Relaxed structures: Cr(110) on Ca-ended CaZrO3(010) (orthorhombic perovskite structure)

The metal film is strained to fit the substrate, and the learned potential PET-MAD placed it. DFT then relaxed the substrate's upper half and the film's two nearest planes, with the rest of the film rigid.

The substrate's slab alone (24 Ca, 72 O and 24 Zr atoms), relaxed in r2SCAN+rVV10:
120
Lattice="0 5.7553 0 -16.6943 0 0 0 0 33.7742" pbc="T T F"
O -14.985 1.121 5.5
O -9.42 1.121 5.5
O -3.855 1.121 5.5
O -15.621 3.999 5.5
O -10.056 3.999 5.5
O -4.491 3.999 5.5
Zr -16.565 0.012 5.963
Zr -11.001 0.012 5.963
Zr -5.436 0.012 5.963
Zr -14.04 2.889 5.963
Zr -8.476 2.889 5.963
Zr -2.911 2.889 5.963
O -12.33 1.574 6.319
O -6.766 1.574 6.319
O -1.201 1.574 6.319
O -12.711 4.452 6.319
O -7.146 4.452 6.319
O -1.581 4.452 6.319
Ca -13.755 0.254 7.749
Ca -8.19 0.254 7.749
Ca -2.625 0.254 7.749
Ca -11.286 3.131 7.749
Ca -5.721 3.131 7.749
Ca -0.157 3.131 7.749
O -14.546 2.656 7.872
O -8.982 2.656 7.872
O -3.417 2.656 7.872
O -16.06 5.534 7.872
O -10.495 5.534 7.872
O -4.93 5.534 7.872
O -12.247 1.706 9.384
O -6.682 1.706 9.384
O -1.117 1.706 9.384
O -12.795 4.584 9.385
O -7.23 4.584 9.385
O -1.665 4.584 9.385
Zr -13.91 2.863 9.888
Zr -8.345 2.863 9.888
Zr -2.78 2.863 9.888
Zr -11.132 5.741 9.888
Zr -5.567 5.741 9.888
Zr -0.002 5.741 9.888
O -15.04 1.181 10.366
O -9.476 1.181 10.366
O -3.911 1.181 10.366
O -15.566 4.059 10.365
O -10.001 4.059 10.365
O -4.437 4.059 10.365
O -11.734 0.242 11.867
O -6.17 0.242 11.867
O -0.605 0.242 11.867
Ca -16.618 2.578 11.867
Ca -11.053 2.578 11.867
Ca -5.488 2.578 11.867
O -13.307 3.12 11.867
O -7.742 3.12 11.867
O -2.177 3.12 11.867
Ca -13.988 5.455 11.867
Ca -8.423 5.455 11.867
Ca -2.859 5.455 11.867
O -15.007 1.149 13.403
O -9.443 1.149 13.403
O -3.878 1.149 13.403
O -15.599 4.026 13.403
O -10.034 4.026 13.403
O -4.469 4.026 13.403
Zr -16.691 0.002 13.873
Zr -11.126 0.002 13.873
Zr -5.561 0.002 13.873
Zr -13.915 2.88 13.874
Zr -8.351 2.88 13.874
Zr -2.786 2.88 13.874
O -12.226 1.727 14.332
O -6.661 1.727 14.332
O -1.097 1.727 14.332
O -12.815 4.605 14.332
O -7.251 4.605 14.332
O -1.686 4.605 14.332
Ca -13.844 0.304 15.855
Ca -8.279 0.304 15.855
Ca -2.714 0.304 15.855
O -14.512 2.634 15.861
O -8.947 2.634 15.861
O -3.382 2.634 15.861
Ca -11.198 3.182 15.856
Ca -5.633 3.182 15.856
Ca -0.068 3.182 15.856
O -16.095 5.512 15.861
O -10.53 5.512 15.861
O -4.966 5.512 15.861
O -12.169 1.801 17.47
O -6.604 1.801 17.47
O -1.04 1.801 17.47
O -12.873 4.679 17.47
O -7.308 4.679 17.47
O -1.744 4.679 17.47
Zr -13.931 2.861 17.902
Zr -8.366 2.861 17.902
Zr -2.801 2.861 17.902
Zr -16.676 5.738 17.902
Zr -11.111 5.738 17.902
Zr -5.546 5.738 17.902
O -14.953 1.105 18.322
O -9.388 1.105 18.322
O -3.823 1.105 18.322
O -15.654 3.982 18.322
O -10.09 3.982 18.322
O -4.525 3.982 18.322
Ca -11.264 2.521 19.669
Ca -5.7 2.521 19.669
Ca -0.135 2.521 19.669
Ca -13.778 5.399 19.669
Ca -8.213 5.399 19.669
Ca -2.648 5.399 19.669
O -11.671 0.296 19.832
O -6.106 0.296 19.832
O -0.542 0.296 19.832
O -13.371 3.173 19.832
O -7.806 3.173 19.832
O -2.242 3.173 19.832

The strained film alone (64 Cr atoms), relaxed in r2SCAN+rVV10:
64
Lattice="0 5.7553 0 -16.6943 0 0 0 0 33.7742" pbc="T T F"
Cr -13.15 0.363 22.113
Cr -8.977 0.363 22.113
Cr -4.803 0.363 22.113
Cr -0.63 0.363 22.113
Cr -15.237 1.802 22.113
Cr -11.064 1.802 22.113
Cr -6.89 1.802 22.113
Cr -2.717 1.802 22.113
Cr -13.15 3.241 22.113
Cr -8.977 3.241 22.113
Cr -4.803 3.241 22.113
Cr -0.63 3.241 22.113
Cr -15.237 4.68 22.113
Cr -11.064 4.68 22.113
Cr -6.89 4.68 22.113
Cr -2.717 4.68 22.113
Cr -15.238 0.364 24.203
Cr -11.064 0.364 24.203
Cr -6.891 0.364 24.203
Cr -2.717 0.364 24.203
Cr -13.151 1.803 24.203
Cr -8.977 1.803 24.203
Cr -4.804 1.803 24.203
Cr -0.63 1.803 24.203
Cr -15.238 3.242 24.203
Cr -11.064 3.242 24.203
Cr -6.891 3.242 24.203
Cr -2.717 3.242 24.203
Cr -13.151 4.68 24.203
Cr -8.977 4.68 24.203
Cr -4.804 4.68 24.203
Cr -0.63 4.68 24.203
Cr -13.151 0.364 26.294
Cr -8.977 0.364 26.294
Cr -4.804 0.364 26.294
Cr -0.63 0.364 26.294
Cr -15.238 1.803 26.294
Cr -11.064 1.803 26.294
Cr -6.891 1.803 26.294
Cr -2.717 1.803 26.294
Cr -13.151 3.242 26.294
Cr -8.977 3.242 26.294
Cr -4.804 3.242 26.294
Cr -0.63 3.242 26.294
Cr -15.238 4.681 26.294
Cr -11.064 4.681 26.294
Cr -6.891 4.681 26.294
Cr -2.717 4.681 26.294
Cr -15.238 0.364 28.377
Cr -11.064 0.364 28.377
Cr -6.891 0.364 28.377
Cr -2.717 0.364 28.377
Cr -13.151 1.803 28.377
Cr -8.977 1.803 28.377
Cr -4.804 1.803 28.377
Cr -0.63 1.803 28.377
Cr -15.238 3.242 28.377
Cr -11.064 3.242 28.377
Cr -6.891 3.242 28.377
Cr -2.717 3.242 28.377
Cr -13.151 4.681 28.377
Cr -8.977 4.681 28.377
Cr -4.804 4.681 28.377
Cr -0.63 4.681 28.377
